Relaxed structures from a DFT study of an O vacancy holding one H in amorphous InGaZnO4 of low density (5.24 g/cm³)

They can include metastable forms and reference structures, such as a clean host or a free molecule. Learned potentials proposed many of the starting structures, and made any amorphous part.

A periodic cell (Ga24HIn24O95Zn24, charge +1), relaxed in r2SCAN:
168
Lattice="13.1051 0 0 0 13.1051 0 0 0 13.1051" pbc="T T T"
O 5.614 12.637 0.019
Zn 10.68 4.526 0.103
Ga 9.684 7.63 0.144
Zn 4.913 1.994 0.156
O 0.272 10.476 0.166
O 1.316 5.395 0.31
O 11.41 8.165 0.319
O 5.119 4.071 0.363
O 9.325 5.876 0.515
O 5.609 9.404 0.548
Zn 7.485 10.04 0.491
Ga 4.665 11.036 0.544
In 2.498 7.112 0.632
Zn 12.427 12.08 0.607
O 3.171 1.333 0.805
O 10.798 0.109 0.897
O 2.863 11.265 0.862
O 7.99 11.91 0.985
O 6.605 6.603 1.137
O 8.674 8.729 1.236
O 6.319 2.028 1.581
O 10.193 3.276 1.611
Ga 0.521 4.37 1.654
O 12.033 5.439 1.762
In 1.485 0.829 1.858
Ga 8.107 5.948 1.893
Zn 5.492 7.974 1.868
O 1.219 8.265 1.903
Zn 11.552 1.884 2.002
O 0.283 2.56 1.983
Zn 1.422 10.289 1.975
Ga 9.437 12.543 2.008
Ga 5.617 3.729 2.082
In 12.454 7.509 2.05
In 6.412 13.066 2.078
O 3.758 7.065 2.318
O 0.274 12.107 2.429
In 8.424 2.611 2.482
O 5.166 11.411 2.463
O 7.288 4.381 2.556
Zn 9.751 9.259 2.668
H 10.003 11.134 2.701
O 8.29 0.627 2.9
O 1.34 4.988 3.247
In 10.774 4.73 3.338
O 4.406 3.807 3.417
O 9.169 6.249 3.365
O 11.329 8.543 3.422
O 10.977 0.86 3.527
Zn 3.248 5.433 3.482
O 2.541 10.216 3.611
O 2.4 0.496 3.683
O 5.68 8.599 3.781
In 3.689 11.994 3.896
O 5.374 0.542 4.029
In 3.442 8.431 3.98
Zn 6.082 10.445 4.02
In 12.169 12.386 4.06
O 9.201 3.447 4.275
O 7.593 11.563 4.254
O 12.023 3.392 4.41
O 8.813 8.996 4.492
Ga 0.497 4.244 4.729
Zn 8.141 5.003 4.687
O 11.751 6.002 4.833
In 4.619 2.327 4.93
Zn 10.544 2.06 5.034
O 3.399 6.673 5.012
Zn 7.081 7.962 4.984
Ga 9.099 10.788 4.993
In 10.373 7.554 5.081
Ga 1.736 1.188 5.25
O 1.878 3.017 5.244
In 7.113 0.277 5.284
O 10.811 11.471 5.259
O 6.709 6.051 5.386
O 4.596 10.834 5.407
O 0.196 0.24 5.625
O 9.023 0.845 5.928
O 6.566 2.303 5.99
Zn 4.827 5.891 5.975
O 3.332 0.949 6.165
O 9.387 5.909 6.177
O 4.252 3.953 6.312
O 0.473 4.69 6.57
In 11.285 4.845 6.57
O 10.467 2.981 6.849
O 8.74 11.042 6.786
Ga 2.397 3.984 6.877
Zn 9.943 12.552 6.892
O 7.418 8.301 6.962
O 10.512 8.652 7
O 6.187 12.581 7.023
In 8.489 2.533 7.146
Ga 4.811 11.353 7.136
In 7.705 6.185 7.393
Ga 12.969 12.804 7.365
Zn 5.628 3.336 7.523
Ga 8.842 9.368 7.515
O 2.626 5.566 7.801
O 5.444 6.489 7.835
O 0.102 11.033 7.77
Ga 3.015 0.91 8.002
O 7.368 4.151 8.042
O 11.299 0.145 8.06
Zn 0.616 5.942 8.142
In 12.233 9.274 8.053
Zn 5.672 8.329 8.218
O 2.382 2.718 8.29
O 0.591 7.866 8.254
O 3.686 12.278 8.346
O 1.232 0.311 8.418
O 5.255 10.123 8.421
O 11.533 5.688 8.494
Ga 6.277 0.334 8.608
O 4.948 1.694 8.612
O 7.926 1.108 8.656
Ga 3.999 5.896 8.931
O 12.426 2.857 9.086
O 8.402 9.833 9.2
Ga 11.275 1.469 9.328
O 8.615 6.55 9.296
Zn 1.309 11.633 9.324
Ga 1.078 3.155 9.521
O 4.915 4.406 9.59
O 9.817 2.614 9.725
Zn 11.064 4.157 9.682
O 3.551 7.466 9.786
Zn 6.636 10.384 9.846
Zn 7.022 4.601 9.94
O 1.018 4.958 9.931
O 11.17 9.029 9.901
In 10.702 6.974 9.956
In 1.565 8.009 10.108
Ga 5.052 2.689 10.224
Zn 4.226 11.829 10.198
O 6.147 12.425 10.175
Ga 8.305 1.78 10.349
O 6.254 8.384 10.289
O 0.872 10.033 10.41
Ga 7.654 7.297 10.687
O 6.859 2.818 10.755
In 9.486 10.089 10.863
O 2.398 12.314 10.871
O 11.577 0.876 11.065
O 1.229 2.282 11.119
O 12.962 7.359 11.163
O 10.978 5.331 11.265
O 6.93 5.784 11.445
O 4.306 1.692 11.464
O 9.163 8.023 11.516
In 4.525 8.432 11.511
O 8.5 0.442 11.602
O 4.286 10.51 11.622
In 0.04 5.33 11.718
O 7.594 10.672 11.684
In 12.337 9.331 11.854
In 2.468 0.895 12.02
O 10.879 11.028 11.98
Ga 7.059 12.428 11.978
Ga 12.771 1.885 12.054
O 2.391 8.493 12.135
In 2.085 10.612 12.135
Zn 10.302 12.924 12.096
O 4.304 6.719 12.615
O 12.334 3.543 12.695
Ga 5.746 5.667 12.861
O 0.477 0.521 13.065

A periodic cell (Ga24HIn24O95Zn24, charge +1), relaxed in HSE06:
168
Lattice="13.1051 0 0 0 13.1051 0 0 0 13.1051" pbc="T T T"
O 5.612 12.625 0.002
Zn 4.908 1.983 0.141
Zn 10.706 4.514 0.116
Ga 9.672 7.615 0.121
O 0.264 10.482 0.145
O 1.348 5.439 0.309
O 11.376 8.195 0.295
O 5.103 4.062 0.382
O 9.341 5.865 0.519
Zn 7.458 9.987 0.451
Ga 4.662 11.043 0.535
In 2.502 7.159 0.628
O 5.584 9.405 0.554
Zn 12.456 12.085 0.65
O 3.194 1.269 0.78
O 2.864 11.242 0.857
O 10.759 13.001 0.851
O 7.918 11.848 0.969
O 6.577 6.559 1.173
O 8.649 8.688 1.212
O 6.31 1.998 1.557
O 10.279 3.324 1.675
Ga 0.607 4.482 1.706
In 1.523 0.84 1.847
O 12.083 5.497 1.786
O 0.47 2.657 1.922
Ga 8.102 5.915 1.872
Zn 5.487 7.97 1.868
O 1.207 8.293 1.879
Ga 9.393 12.451 1.922
In 12.445 7.572 1.997
Zn 1.442 10.3 1.982
Ga 5.654 3.689 2.077
In 6.41 13.072 2.073
O 3.739 7.104 2.325
Zn 11.783 2.22 2.421
In 8.524 2.584 2.478
O 7.344 4.314 2.5
O 5.147 11.446 2.465
O 0.312 12.126 2.458
Zn 9.7 9.216 2.665
H 9.922 11.091 2.749
O 8.333 0.609 2.804
In 10.756 4.833 3.333
O 1.373 5.064 3.314
O 4.462 3.819 3.43
O 9.131 6.266 3.356
O 11.296 8.504 3.403
Zn 3.296 5.458 3.495
O 11.043 0.921 3.577
O 2.554 10.217 3.633
O 2.418 0.519 3.682
O 5.683 8.625 3.783
In 3.677 12.004 3.893
O 5.402 0.561 4.039
In 3.462 8.45 3.991
Zn 6.065 10.479 4.011
In 12.177 12.408 4.049
O 12.067 3.407 4.214
O 9.222 3.474 4.267
O 7.583 11.591 4.258
O 8.808 9.006 4.502
Ga 0.472 4.301 4.749
Zn 8.14 5.008 4.682
In 4.657 2.333 4.931
O 11.718 5.987 4.876
O 3.43 6.709 5.02
Zn 7.074 7.952 4.973
Ga 9.099 10.811 4.958
Zn 10.511 2.088 5.058
In 10.374 7.578 5.094
Ga 1.741 1.202 5.245
O 10.807 11.495 5.216
In 7.096 0.269 5.319
O 1.817 3.032 5.271
O 6.699 6.039 5.382
O 4.59 10.881 5.407
O 0.227 0.214 5.619
O 9.003 0.855 5.938
O 6.571 2.295 6.008
Zn 4.816 5.876 5.99
O 3.332 0.987 6.164
O 9.364 5.952 6.182
O 4.245 3.933 6.311
O 0.401 4.692 6.582
In 11.232 4.895 6.627
O 10.441 3.024 6.817
O 8.762 11.037 6.757
Ga 2.394 3.945 6.882
Zn 9.954 12.554 6.869
O 7.409 8.288 6.951
O 10.517 8.657 6.984
O 6.203 12.569 7.045
Ga 4.812 11.36 7.141
In 8.482 2.523 7.173
In 7.671 6.178 7.379
Ga 12.97 12.779 7.351
Zn 5.624 3.326 7.532
Ga 8.834 9.365 7.473
O 2.618 5.526 7.794
O 5.427 6.484 7.836
O 0.05 11.011 7.785
O 11.31 0.161 8.038
Ga 3.007 0.903 7.995
O 7.371 4.148 8.029
Zn 0.623 5.93 8.149
In 12.232 9.234 8.065
Zn 5.673 8.327 8.211
O 2.36 2.696 8.299
O 0.598 7.851 8.271
O 3.712 12.301 8.349
O 1.237 0.273 8.399
O 5.24 10.117 8.406
O 11.487 5.679 8.529
Ga 6.27 0.333 8.622
O 4.957 1.697 8.62
O 7.917 1.109 8.667
Ga 3.986 5.881 8.926
O 12.422 2.843 9.086
O 8.384 9.804 9.16
Ga 11.29 1.447 9.347
O 8.536 6.504 9.305
Zn 1.272 11.625 9.34
Ga 1.065 3.145 9.536
O 4.916 4.4 9.58
O 9.824 2.587 9.732
Zn 11.089 4.131 9.742
O 3.531 7.433 9.798
Zn 6.629 10.384 9.828
Zn 7.03 4.595 9.944
O 0.996 4.943 9.937
In 10.597 6.933 9.941
O 11.156 8.932 9.877
In 1.569 8.014 10.12
Ga 5.063 2.69 10.224
Zn 4.219 11.841 10.21
O 6.148 12.414 10.174
O 6.226 8.382 10.285
Ga 8.311 1.759 10.362
O 0.869 10.022 10.41
Ga 7.596 7.279 10.697
O 6.871 2.812 10.751
In 9.47 10.033 10.808
O 2.386 12.308 10.882
O 11.591 0.869 11.077
O 1.214 2.262 11.12
O 13.046 7.378 11.246
O 10.984 5.366 11.27
O 4.283 1.712 11.45
O 6.894 5.773 11.466
O 9.119 7.992 11.499
In 4.509 8.437 11.502
O 8.501 0.413 11.599
O 4.285 10.509 11.615
In 0.053 5.351 11.728
O 7.605 10.646 11.656
In 12.334 9.334 11.832
O 10.893 10.98 11.818
In 2.46 0.897 12.007
Ga 7.067 12.396 11.985
Ga 12.766 1.885 12.088
O 2.421 8.52 12.134
In 2.078 10.613 12.138
Zn 10.322 12.862 12.062
O 12.324 3.565 12.631
O 4.307 6.746 12.635
Ga 5.713 5.657 12.88
O 0.486 0.539 13.093

A periodic cell (Ga24HIn24O95Zn24, net moment 1 μB), relaxed in r2SCAN:
168
Lattice="13.1051 0 0 0 13.1051 0 0 0 13.1051" pbc="T T T"
O 0.506 0.473 0.046
Zn 5.148 1.837 0.099
Zn 10.665 4.552 0.114
O 5.809 12.625 0.069
Ga 9.695 7.709 0.234
O 5.225 4.029 0.319
O 1.363 5.348 0.299
O 0.343 10.526 0.321
O 11.433 8.279 0.469
Ga 4.736 11.072 0.544
O 9.347 5.943 0.555
In 2.55 7.052 0.581
O 5.708 9.449 0.556
Zn 7.633 10.153 0.572
Zn 12.232 12.046 0.563
O 10.771 0.518 0.745
O 3.305 1.412 0.702
O 2.926 11.322 0.844
O 6.649 6.657 1.143
O 8.859 8.895 1.348
O 8.301 11.865 1.312
O 6.396 1.954 1.62
In 1.612 1.105 1.741
O 10.161 3.359 1.663
Ga 0.539 4.48 1.71
O 12.024 5.463 1.758
Zn 11.581 1.976 1.939
O 0.306 2.678 1.929
Ga 8.11 5.938 1.925
Zn 5.5 8.001 1.878
Zn 1.561 10.132 1.854
O 1.309 8.141 1.982
Ga 5.62 3.651 2.052
Ga 9.762 12.778 2.143
In 12.497 7.479 2.166
O 11.22 11.452 2.211
In 6.611 12.926 2.187
O 3.794 6.97 2.274
Zn 10.353 9.703 2.28
O 5.113 11.447 2.442
In 8.411 2.619 2.542
O 7.251 4.383 2.577
O 8.346 0.662 3.091
O 1.298 5.115 3.293
O 10.976 0.806 3.438
O 4.366 3.736 3.356
In 10.755 4.703 3.362
O 9.154 6.176 3.411
Zn 3.264 5.364 3.486
O 11.328 8.525 3.466
O 2.505 10.224 3.532
O 2.162 0.416 3.573
O 5.482 8.541 3.818
H 9.905 11.026 3.821
In 3.251 8.334 3.874
In 3.634 12.078 3.861
O 5.308 0.563 4.043
Zn 5.804 10.377 4.056
In 12.201 12.301 4.066
O 7.25 11.553 4.223
O 12.065 3.348 4.319
O 9.196 3.435 4.34
O 8.535 8.765 4.635
Zn 8.094 4.979 4.743
Ga 8.743 10.59 4.719
Ga 0.436 4.34 4.768
In 4.622 2.339 4.947
O 11.712 5.975 4.859
Zn 10.61 2.032 5.025
O 3.306 6.624 5.002
In 10.229 7.535 4.986
Zn 6.883 7.888 5.042
Ga 1.637 1.313 5.134
O 1.894 3.139 5.181
In 7.137 0.305 5.26
O 4.403 10.896 5.434
O 6.623 5.997 5.456
O 0.113 0.488 5.568
O 9.061 0.835 5.917
O 6.616 2.343 5.931
O 11.535 11.658 5.894
O 3.219 0.968 6.06
Zn 4.721 5.926 6.055
O 9.324 5.903 6.213
O 4.252 3.949 6.329
O 8.763 10.979 6.511
O 0.447 4.705 6.616
In 11.224 4.904 6.64
O 10.516 2.991 6.837
Zn 9.953 12.471 6.804
Ga 2.389 3.978 6.882
O 10.452 8.566 7.021
O 6.218 12.594 7.005
In 8.539 2.541 7.115
O 7.3 8.332 7.105
Ga 4.784 11.43 7.115
Ga 12.748 12.557 7.121
In 7.657 6.231 7.436
Ga 8.807 9.397 7.429
Zn 5.704 3.359 7.467
O 2.639 5.537 7.85
Ga 2.719 0.831 7.859
O 5.383 6.514 7.889
O 0.159 10.914 7.893
In 12.17 9.234 8.012
O 11.221 0.049 8.131
O 7.392 4.183 8.067
Zn 0.624 5.932 8.198
O 1.017 0.229 8.266
O 2.339 2.665 8.269
Zn 5.582 8.376 8.282
O 3.73 12.445 8.304
O 0.542 7.838 8.366
O 5.17 10.206 8.456
Ga 6.269 0.412 8.561
O 7.94 1.154 8.632
O 5.096 1.851 8.599
O 11.514 5.682 8.563
Ga 3.978 5.908 9.022
O 12.437 2.864 9.113
O 8.527 10.069 9.116
Ga 11.342 1.414 9.294
O 8.591 6.61 9.34
Zn 1.086 11.705 9.4
Ga 1.077 3.14 9.54
Zn 6.726 10.428 9.747
O 9.892 2.591 9.76
Zn 11.086 4.138 9.764
O 4.902 4.505 9.803
O 3.556 7.533 9.818
Zn 7.037 4.665 9.968
O 1.042 4.939 9.968
In 10.646 6.991 9.964
O 11.21 9.009 9.973
Zn 4.2 11.767 10.075
O 6.153 12.413 10.09
Ga 5.129 2.738 10.232
In 1.568 8.068 10.176
Ga 8.333 1.834 10.312
O 6.301 8.485 10.304
O 0.83 10.063 10.564
O 6.932 2.892 10.801
Ga 7.669 7.366 10.756
O 2.371 12.34 10.8
In 9.565 10.149 10.86
O 11.681 0.793 11.024
O 1.249 2.259 11.146
O 10.982 5.391 11.3
O 4.481 1.58 11.412
O 13.092 7.374 11.365
O 8.479 0.466 11.544
O 6.984 5.84 11.486
O 9.177 8.097 11.581
In 4.582 8.504 11.557
O 4.328 10.594 11.621
In 0.038 5.307 11.74
O 7.696 10.734 11.721
Ga 7.028 12.457 11.8
In 2.582 0.919 11.938
In 12.382 9.337 11.963
Ga 12.776 1.824 12.082
In 2.115 10.696 12.148
O 10.951 11.086 12.056
Zn 10.273 13.024 12.061
O 2.483 8.574 12.219
O 12.261 3.501 12.616
O 4.362 6.727 12.578
Ga 5.792 5.67 12.886

A periodic cell (Ga24HIn24O95Zn24, net moment 1 μB), relaxed in HSE06:
168
Lattice="13.1051 0 0 0 13.1051 0 0 0 13.1051" pbc="T T T"
O 0.494 0.48 0.045
Zn 5.087 1.897 0.117
Zn 10.666 4.557 0.106
O 5.816 12.611 0.062
Ga 9.686 7.718 0.224
O 1.366 5.354 0.315
O 0.345 10.528 0.294
O 5.192 4.054 0.356
O 11.427 8.254 0.418
O 9.343 5.955 0.549
Ga 4.743 11.073 0.54
In 2.529 7.074 0.581
O 5.719 9.468 0.575
Zn 7.636 10.165 0.572
Zn 12.234 12.037 0.578
O 10.767 0.513 0.731
O 3.26 1.394 0.692
O 2.936 11.284 0.838
O 6.638 6.642 1.176
O 8.864 8.902 1.339
O 8.285 11.875 1.321
O 6.37 1.968 1.615
In 1.58 1.097 1.743
O 10.16 3.372 1.656
Ga 0.547 4.492 1.729
O 12.033 5.471 1.773
Zn 1.572 10.116 1.848
Zn 11.574 1.984 1.93
O 0.303 2.689 1.898
Ga 8.118 5.933 1.92
Zn 5.489 8.007 1.873
O 1.259 8.148 1.927
Ga 5.625 3.662 2.075
In 12.464 7.497 2.118
Ga 9.755 12.788 2.125
O 11.193 11.459 2.211
In 6.607 12.957 2.164
O 3.759 7.025 2.287
Zn 10.304 9.717 2.346
O 5.117 11.486 2.445
In 8.422 2.631 2.531
O 7.266 4.375 2.561
O 8.341 0.684 3.052
O 1.303 5.096 3.316
O 10.962 0.822 3.426
O 4.39 3.765 3.389
In 10.762 4.711 3.361
O 9.161 6.174 3.402
Zn 3.256 5.397 3.495
O 11.314 8.496 3.453
O 2.529 10.214 3.535
O 2.245 0.475 3.558
O 5.507 8.569 3.824
H 9.914 10.991 3.823
In 3.307 8.366 3.916
In 3.637 12.083 3.85
Zn 5.813 10.414 4.042
In 12.221 12.344 4.025
O 5.332 0.58 4.053
O 7.277 11.56 4.247
O 9.2 3.448 4.315
O 12.064 3.356 4.305
Zn 8.113 4.996 4.741
O 8.553 8.758 4.658
Ga 8.751 10.583 4.744
Ga 0.429 4.332 4.786
O 11.689 5.964 4.881
Zn 10.584 2.05 5.008
In 4.643 2.344 4.951
O 3.333 6.658 5.013
In 10.239 7.529 4.994
Zn 6.896 7.882 5.041
Ga 1.671 1.312 5.127
O 1.878 3.136 5.208
In 7.127 0.306 5.263
O 4.409 10.928 5.428
O 0.171 0.453 5.547
O 6.626 5.995 5.459
O 11.535 11.699 5.835
O 9.037 0.841 5.91
O 6.618 2.342 5.942
O 3.24 0.988 6.068
Zn 4.725 5.906 6.063
O 9.315 5.913 6.218
O 4.252 3.935 6.337
O 8.793 10.963 6.53
O 0.428 4.703 6.625
In 11.206 4.905 6.649
O 10.48 3.009 6.82
Zn 9.963 12.483 6.778
Ga 2.392 3.951 6.894
O 10.468 8.555 7.029
O 6.23 12.596 7.011
In 8.525 2.53 7.12
O 7.317 8.315 7.113
Ga 4.795 11.438 7.114
Ga 12.744 12.537 7.091
In 7.648 6.218 7.43
Ga 8.823 9.379 7.434
Zn 5.705 3.348 7.479
Ga 2.711 0.811 7.849
O 2.642 5.505 7.86
O 5.378 6.515 7.891
O 0.096 10.892 7.895
In 12.175 9.186 8.041
O 11.233 0.062 8.104
O 7.395 4.182 8.063
O 1.026 0.179 8.238
Zn 0.631 5.919 8.198
O 2.325 2.639 8.273
Zn 5.603 8.376 8.278
O 3.743 12.448 8.302
O 0.56 7.823 8.383
O 5.188 10.207 8.437
Ga 6.281 0.41 8.566
O 7.944 1.161 8.641
O 5.117 1.847 8.619
O 11.477 5.677 8.562
Ga 3.981 5.9 9.019
O 12.438 2.848 9.101
O 8.536 10.033 9.124
Ga 11.342 1.405 9.288
O 8.541 6.579 9.356
Zn 1.063 11.683 9.393
Ga 1.069 3.13 9.541
Zn 6.735 10.427 9.749
O 9.902 2.582 9.773
Zn 11.11 4.125 9.779
O 4.907 4.498 9.795
O 3.548 7.506 9.835
Zn 7.036 4.668 9.976
O 1.018 4.921 9.972
In 10.581 6.957 9.95
O 11.209 8.941 9.986
Zn 4.202 11.775 10.08
O 6.159 12.412 10.091
Ga 5.141 2.738 10.24
In 1.58 8.063 10.185
Ga 8.341 1.835 10.319
O 6.283 8.486 10.31
O 0.841 10.049 10.557
O 6.943 2.895 10.804
Ga 7.635 7.362 10.769
O 2.369 12.334 10.808
In 9.568 10.116 10.858
O 11.685 0.788 11.013
O 1.241 2.241 11.136
O 11.001 5.41 11.295
O 4.453 1.617 11.424
O 0.067 7.375 11.422
O 8.48 0.464 11.54
O 6.951 5.846 11.505
In 4.567 8.504 11.549
O 9.145 8.087 11.577
O 4.332 10.586 11.613
In 0.051 5.316 11.748
O 7.714 10.737 11.713
Ga 7.036 12.452 11.799
In 2.569 0.916 11.929
In 12.397 9.323 11.956
O 10.956 11.067 12.01
Zn 10.281 13.009 12.046
Ga 12.771 1.821 12.075
In 2.12 10.692 12.143
O 2.502 8.588 12.218
O 12.253 3.506 12.575
O 4.362 6.763 12.619
Ga 5.773 5.682 12.91

A periodic cell (Ga24HIn24O95Zn24, charge -1), relaxed in r2SCAN:
168
Lattice="13.1051 0 0 0 13.1051 0 0 0 13.1051" pbc="T T T"
Zn 10.64 4.539 0.083
O 5.656 12.61 0.078
Zn 4.995 1.516 0.2
Ga 9.713 7.69 0.185
O 5.171 4.047 0.294
O 1.321 5.406 0.274
O 0.282 10.482 0.253
O 11.441 8.266 0.443
O 9.345 5.931 0.501
Zn 7.541 9.992 0.485
O 10.71 0.658 0.61
In 2.532 7.087 0.612
O 5.656 9.426 0.639
Ga 4.669 11.031 0.61
O 3.149 1.311 0.824
Zn 12.428 12.111 0.83
O 2.871 11.247 0.902
O 8.049 11.934 0.9
O 6.653 6.643 1.154
O 8.819 8.848 1.285
O 6.334 1.871 1.598
O 10.187 3.413 1.675
Ga 0.556 4.439 1.673
Ga 9.601 12.722 1.699
O 12.072 5.487 1.767
In 1.478 0.896 1.937
Zn 11.581 1.976 1.89
Ga 8.121 5.881 1.883
Zn 5.497 7.96 1.932
O 10.927 11.471 1.935
O 0.321 2.656 1.994
Ga 5.637 3.583 1.973
Zn 1.397 10.402 2.043
O 1.342 8.226 2.073
In 12.528 7.509 2.169
Zn 10.332 9.675 2.178
O 3.792 6.93 2.272
In 6.537 12.923 2.291
O 7.301 4.288 2.455
O 5.051 11.441 2.513
In 8.49 2.561 2.551
O 0.445 12.24 2.566
O 8.46 0.555 2.851
O 1.375 5.073 3.245
In 10.79 4.751 3.343
O 4.485 3.732 3.376
O 9.146 6.168 3.37
O 11.317 8.581 3.408
O 11.134 1.012 3.495
Zn 3.342 5.311 3.47
H 9.814 10.921 3.568
O 2.591 0.724 3.711
O 2.496 10.21 3.665
In 3.151 8.281 3.834
O 5.433 8.526 3.859
In 3.572 12.038 3.937
O 5.473 0.56 4.124
Zn 5.75 10.359 4.119
In 12.048 12.338 4.15
O 7.23 11.536 4.208
O 9.2 3.437 4.333
O 12.053 3.529 4.52
O 8.502 8.741 4.602
Ga 8.746 10.557 4.582
Ga 0.559 4.343 4.749
Zn 8.14 4.997 4.738
O 11.714 6.113 4.803
Zn 10.63 2.088 5.032
In 4.696 2.332 4.955
O 3.313 6.578 4.985
In 10.232 7.584 4.959
Zn 6.862 7.869 5.043
O 1.957 3.15 5.25
Ga 1.825 1.312 5.283
In 7.113 0.191 5.452
O 6.649 5.977 5.457
O 4.425 10.956 5.523
O 0.329 0.386 5.639
O 9.045 0.828 5.891
O 6.599 2.27 6.093
Zn 4.748 5.92 6.052
O 3.393 1.045 6.247
O 9.359 5.9 6.184
O 8.996 11.026 6.35
O 4.305 3.96 6.361
Zn 10.272 12.507 6.383
In 11.293 4.889 6.522
O 0.499 4.785 6.579
O 10.494 2.999 6.859
Ga 2.444 4.032 6.904
O 10.498 8.668 6.939
O 7.362 8.334 7.065
In 8.527 2.515 7.151
Ga 4.745 11.382 7.248
O 6.24 12.48 7.172
Ga 13.039 12.818 7.296
In 7.712 6.207 7.436
Ga 8.833 9.476 7.35
Zn 5.671 3.323 7.578
O 2.665 5.604 7.84
O 0.14 11.052 7.814
O 11.33 0.156 7.913
O 5.434 6.493 7.898
In 12.206 9.306 7.986
Ga 3.01 0.966 8.065
O 7.393 4.17 8.101
Zn 0.617 5.984 8.151
O 2.375 2.773 8.323
O 0.574 7.904 8.291
Zn 5.698 8.347 8.271
O 1.24 0.33 8.461
O 11.532 5.708 8.471
O 5.167 10.116 8.503
O 3.739 12.383 8.471
Ga 6.247 0.355 8.7
O 7.884 1.15 8.664
O 4.965 1.757 8.698
O 12.432 2.914 9.018
Ga 4.011 5.903 9.016
O 8.433 10.164 9.001
Ga 11.307 1.481 9.171
O 8.647 6.605 9.316
Zn 1.237 11.689 9.414
Ga 1.055 3.201 9.532
Zn 11.037 4.167 9.639
O 9.842 2.594 9.695
O 4.904 4.437 9.749
O 3.524 7.491 9.826
O 11.164 9.054 9.846
Zn 6.649 10.458 9.811
O 1.009 5.01 9.948
In 10.737 7.004 9.94
Zn 7.03 4.594 9.99
In 1.524 8.038 10.154
Ga 8.329 1.768 10.348
O 6.318 8.419 10.309
O 6.16 12.444 10.263
Ga 5.073 2.704 10.353
Zn 4.235 11.948 10.354
O 0.844 10.061 10.49
Ga 7.695 7.301 10.736
In 9.478 10.115 10.73
O 6.898 2.814 10.822
O 11.696 0.835 10.876
O 2.367 12.336 10.949
O 1.184 2.354 11.148
O 10.953 5.339 11.233
O 12.901 7.391 11.205
O 8.564 0.396 11.546
O 4.312 1.579 11.484
O 6.978 5.794 11.484
O 9.21 8.069 11.528
In 4.54 8.464 11.492
In 13.098 5.331 11.723
O 4.276 10.519 11.691
O 7.618 10.626 11.665
In 12.31 9.401 11.9
O 10.864 11.034 11.885
Ga 12.696 1.862 12.039
Zn 10.434 12.942 11.952
In 2.389 0.957 12.055
Ga 7.183 12.387 12.104
O 2.378 8.489 12.165
In 2.073 10.621 12.199
O 4.357 6.754 12.601
O 12.255 3.532 12.66
Ga 5.774 5.672 12.899
O 0.425 0.553 13.103
